Relaxed structures: I-42d AgAlSe2(110) on R-3m RbTbSe2(10-11)

3 cells of AgAlSe2(110) on 4 of RbTbSe2(10-11), with [1-10] along [1-210]; the film is strained by −0.2% and −2.0% in the plane and +1.3% along its normal. The learned potential PET-MAD placed the film on the substrate, for up to three pairs of terminations. DFT then relaxed up to 6 Å on each side of the interface, with the rest of the substrate held and the rest of the film rigid, and the same atoms of each slab alone.

The interface (27 Ag, 27 Al, 20 Rb, 94 Se and 20 Tb atoms), relaxed in r2SCAN+rVV10:
188
Lattice="-8.4301 0 0 4.2151 -15.9861 0 0 0 50.4" pbc="T T F"
Rb -0.028 -10.466 6.571
Rb -2.135 -2.473 6.571
Se -2.079 -8.066 7.55
Se 2.084 -8.127 7.583
Se -4.186 -0.073 7.55
Se -0.023 -0.134 7.583
Tb -2.122 -14.729 8.724
Tb -4.229 -6.736 8.724
Tb 2.123 -14.679 8.766
Tb 0.016 -6.686 8.766
Se -4.2 -12.852 9.521
Se -0.017 -12.79 9.463
Se -6.308 -4.859 9.521
Se -2.124 -4.797 9.463
Rb -2.161 -10.268 10.21
Rb 2.162 -10.287 10.23
Rb -4.269 -2.275 10.21
Rb 0.055 -2.294 10.23
Se -2.096 -15.703 11.308
Se 2.097 -15.71 11.318
Se -4.204 -7.71 11.308
Se -0.01 -7.716 11.318
Tb -4.212 -13.912 12.183
Tb -0.001 -13.892 12.174
Tb -6.32 -5.92 12.183
Tb -2.108 -5.899 12.174
Se -2.108 -12.203 13.137
Se 2.107 -12.203 13.137
Se -4.215 -4.21 13.137
Se 0 -4.21 13.137
Rb -4.215 -9.66 13.976
Rb 0 -9.66 13.976
Rb -6.323 -1.667 13.976
Rb -2.107 -1.667 13.976
Se -4.215 -15.111 14.816
Se 0 -15.111 14.816
Se -6.323 -7.117 14.816
Se -2.107 -7.117 14.816
Tb -2.108 -13.379 15.78
Tb 2.107 -13.379 15.78
Tb -4.215 -5.386 15.78
Tb 0 -5.386 15.78
Se -4.215 -11.647 16.745
Se 0 -11.647 16.745
Se -6.323 -3.654 16.745
Se -2.107 -3.654 16.745
Rb -2.107 -9.104 17.584
Rb 2.107 -9.104 17.584
Rb -4.215 -1.111 17.584
Rb 0 -1.111 17.584
Se -2.107 -14.555 18.424
Se 2.107 -14.555 18.424
Se -4.215 -6.562 18.424
Se 0 -6.562 18.424
Tb -4.164 -12.83 19.393
Tb 0.022 -12.835 19.391
Tb -6.339 -4.838 19.367
Tb -2.165 -4.842 19.377
Se -2.052 -11.092 20.307
Se 2.154 -11.1 20.287
Se -0.067 -3.1 20.359
Se -4.253 -3.112 20.46
Rb -0.072 -8.551 21.017
Rb -4.338 -8.528 21.124
Rb -6.377 -0.544 21.293
Rb -1.92 -0.478 21.339
Se -6.546 -6.147 21.928
Se -2.228 -6.118 21.923
Se -4.038 -13.895 22.131
Se 0.158 -13.86 22.094
Tb -0.13 -4.392 22.833
Tb 2.356 -12.083 22.898
Tb -1.954 -12.063 23.012
Tb -4.519 -4.56 23.003
Se -4.022 -10.391 23.702
Se 0.381 -10.16 23.719
Se -6.563 -2.795 23.888
Rb -4.079 -0.456 24.07
Se -2.355 -3.203 24.282
Rb -2.08 -8.084 24.638
Se -4.675 -6.053 25.588
Se -0.842 -0.375 25.554
Se -1.264 -12.408 25.901
Ag -6.794 -4.452 25.941
Al 0.501 -10.804 26.002
Al -2.902 -4.585 26.163
Se 2.609 -11.93 26.272
Ag -3.34 -10.78 26.412
Se -0.826 -5.754 26.431
Se -5.489 -0.396 26.782
Al -3.454 -15.633 27.004
Ag 1.56 -15.496 27.044
Se 0.74 -8.946 27.682
Ag -0.987 -1.805 27.826
Ag -5.475 -7.341 27.867
Se -3.13 -8.743 28.247
Al -1.055 -7.411 28.163
Se -3.231 -3.298 28.176
Ag -1.619 -12.408 28.445
Se -7.297 -3.38 28.413
Al -5.291 -2.104 28.389
Al 2.769 -12.738 28.488
Se -3.683 -14.041 28.671
Se 0.732 -13.896 28.791
Ag 0.87 -9.761 30.213
Se -1.004 -6.164 30.227
Se -5.348 -11.234 30.324
Al -3.334 -9.95 30.358
Ag -3.306 -4.785 30.426
Al 0.929 -4.746 30.409
Se -5.247 -0.817 30.383
Al 0.898 -15.461 30.539
Se -5.572 -6.183 30.468
Se -1.417 -0.906 30.512
Ag -3.34 -15.696 30.733
Se -1.333 -11.221 30.693
Se 0.747 -14.074 32.429
Se -3.468 -8.745 32.429
Se 0.747 -3.417 32.429
Al -1.21 -12.726 32.581
Ag 2.998 -12.71 32.58
Al -5.425 -7.397 32.581
Ag -1.217 -7.382 32.58
Ag -5.432 -2.053 32.58
Al -1.21 -2.068 32.581
Se -3.174 -14.066 32.744
Se 1.041 -8.737 32.744
Se -3.174 -3.408 32.744
Se -1.063 -11.404 34.563
Se -5.278 -6.075 34.563
Se -1.063 -0.746 34.563
Al -3.319 -15.389 34.725
Ag 0.896 -15.38 34.731
Ag -3.319 -10.051 34.731
Al 0.896 -10.06 34.725
Al -3.318 -4.731 34.725
Ag 0.896 -4.722 34.731
Se 2.855 -11.407 34.88
Se -1.36 -6.078 34.88
Se -5.575 -0.75 34.88
Se -3.468 -14.074 36.711
Se 0.747 -8.745 36.711
Se -3.468 -3.417 36.711
Ag -1.217 -12.71 36.862
Al 3.005 -12.726 36.863
Ag -5.432 -7.382 36.862
Al -1.21 -7.397 36.863
Al -5.425 -2.068 36.863
Ag -1.217 -2.053 36.862
Se 1.041 -14.066 37.026
Se -3.174 -8.737 37.026
Se -7.389 -3.408 37.026
Se -5.263 -11.438 38.886
Se -1.048 -6.109 38.886
Se -5.263 -0.781 38.886
Ag -3.318 -15.416 38.974
Al 0.909 -15.399 38.99
Al -3.306 -10.071 38.99
Ag 0.897 -10.088 38.974
Ag -3.318 -4.759 38.974
Al 0.909 -4.742 38.99
Se -1.369 -11.438 39.157
Se -5.584 -6.109 39.157
Se -1.369 -0.781 39.157
Se 0.799 -14.001 40.913
Se -3.416 -8.672 40.913
Se 0.799 -3.344 40.913
Al -1.253 -12.787 41.151
Al -5.468 -7.458 41.151
Al -1.253 -2.129 41.151
Se -3.288 -14.055 41.252
Se 0.927 -8.727 41.252
Se -3.288 -3.398 41.252
Ag 2.928 -12.408 41.412
Ag -1.287 -7.079 41.412
Ag -5.502 -1.75 41.412
Al -3.167 -15.919 42.704
Ag 0.714 -15.871 42.721
Al 1.048 -10.59 42.704
Ag -3.501 -10.542 42.721
Al -3.167 -5.261 42.704
Ag 0.714 -5.213 42.721
Se -1.053 -11.56 43.165
Se -5.268 -6.231 43.165
Se -1.053 -0.903 43.165
Se 2.82 -11.454 43.846
Se -1.395 -6.126 43.846
Se -5.61 -0.797 43.846

The strained slab of I-42d AgAlSe2(110) alone (27 Ag, 27 Al and 54 Se atoms), relaxed in r2SCAN+rVV10:
108
Lattice="-8.4301 0 0 4.2151 -15.9861 0 0 0 32" pbc="T T F"
Se -1.043 -11.416 6.865
Se -5.257 -6.089 6.865
Se -1.043 -0.759 6.864
Se 2.833 -11.54 7.548
Se -1.38 -6.21 7.548
Se -5.597 -0.882 7.548
Al -3.486 -15.898 8.028
Ag 1.064 -15.859 8.015
Al 0.729 -10.569 8.028
Ag -3.152 -10.531 8.015
Al -3.485 -5.241 8.028
Ag 1.065 -5.202 8.016
Ag -1.148 -12.394 9.28
Ag -5.362 -7.065 9.28
Ag -1.149 -1.738 9.279
Se -3.358 -14.029 9.471
Se 0.857 -8.7 9.471
Se -3.359 -3.371 9.471
Al 3.034 -12.763 9.571
Al -1.181 -7.434 9.571
Al -5.397 -2.106 9.571
Se 0.985 -13.986 9.813
Se -3.229 -8.658 9.813
Se -7.445 -3.329 9.812
Se -5.285 -11.418 11.561
Se -1.07 -6.09 11.561
Se -5.285 -0.761 11.561
Al 0.873 -15.387 11.74
Al -3.342 -10.058 11.74
Al 0.873 -4.729 11.74
Ag -3.345 -15.4 11.756
Se -1.389 -11.437 11.829
Ag 0.87 -10.071 11.756
Se -5.604 -6.108 11.829
Ag -3.345 -4.743 11.756
Se -1.39 -0.78 11.829
Se 0.739 -14.063 13.709
Se -3.476 -8.734 13.709
Se 0.739 -3.405 13.709
Al -1.218 -12.715 13.861
Ag 2.991 -12.699 13.86
Al -5.433 -7.386 13.861
Ag -1.224 -7.37 13.86
Al -1.218 -2.057 13.861
Ag -5.439 -2.042 13.86
Se -3.181 -14.054 14.024
Se 1.034 -8.725 14.024
Se -3.181 -3.397 14.024
Se -1.071 -11.392 15.843
Se -5.286 -6.064 15.843
Se -1.071 -0.735 15.843
Al -3.326 -15.377 16.005
Ag 0.888 -15.368 16.011
Ag -3.327 -10.04 16.011
Al 0.889 -10.048 16.005
Al -3.326 -4.72 16.005
Ag 0.888 -4.711 16.011
Se 2.847 -11.396 16.16
Se -1.368 -6.067 16.16
Se -5.583 -0.738 16.16
Se -3.476 -14.063 17.99
Se 0.739 -8.734 17.99
Se -3.476 -3.405 17.99
Ag -1.224 -12.699 18.142
Al 2.997 -12.715 18.143
Ag -5.439 -7.37 18.142
Al -1.218 -7.386 18.143
Al -5.433 -2.057 18.143
Ag -1.224 -2.042 18.142
Se 1.034 -14.054 18.306
Se -3.181 -8.725 18.306
Se -7.396 -3.397 18.306
Se -5.271 -11.427 20.166
Se -1.056 -6.098 20.166
Se -5.271 -0.769 20.166
Ag -3.326 -15.405 20.254
Al 0.901 -15.388 20.27
Al -3.314 -10.059 20.27
Ag 0.889 -10.076 20.254
Ag -3.326 -4.748 20.254
Al 0.901 -4.731 20.27
Se -1.376 -11.427 20.436
Se -5.591 -6.098 20.436
Se -1.376 -0.769 20.436
Se 0.791 -13.99 22.193
Se -3.424 -8.661 22.193
Se 0.791 -3.332 22.193
Al -1.261 -12.775 22.43
Al -5.476 -7.447 22.43
Al -1.261 -2.118 22.43
Se -3.296 -14.044 22.532
Se 0.919 -8.715 22.532
Se -3.296 -3.386 22.532
Ag 2.92 -12.396 22.692
Ag -1.295 -7.068 22.692
Ag -5.51 -1.739 22.692
Al -3.175 -15.907 23.984
Ag 0.707 -15.86 24
Al 1.04 -10.579 23.984
Ag -3.508 -10.531 24
Al -3.175 -5.25 23.984
Ag 0.707 -5.202 24
Se -1.061 -11.549 24.444
Se -5.276 -6.22 24.444
Se -1.061 -0.891 24.444
Se 2.812 -11.443 25.126
Se -1.403 -6.114 25.126
Se -5.618 -0.786 25.126
